Relaxed crystal structures

Ca2NiB (P-6m2), relaxed in r2SCAN:
{"group": "P-6m2", "cell": {"a": 4.781, "c": 3.92}, "sites": [["Ca", "1a", 0, 0, 0], ["Ca", "1d", "1/3", "2/3", 0.5], ["Ni", "1e", "2/3", "1/3", 0], ["B", "1f", "2/3", "1/3", 0.5]]}

Ca2NiC (P-6m2), relaxed in r2SCAN:
{"group": "P-6m2", "cell": {"a": 4.717, "c": 3.725}, "sites": [["Ca", "1a", 0, 0, 0], ["Ca", "1d", "1/3", "2/3", 0.5], ["Ni", "1e", "2/3", "1/3", 0], ["C", "1f", "2/3", "1/3", 0.5]]}

Ca5Ni2Sb (I4/mcm), relaxed in PBEsol:
{"group": "I4/mcm", "cell": {"a": 7.552, "c": 14.616}, "sites": [["Ca", "4c", 0, 0, 0], ["Ca", "16l", 0.1739, 0.6739, 0.134], ["Ni", "8h", 0.3926, 0.8926, 0], ["Sb", "4a", 0, 0, 0.25]]}
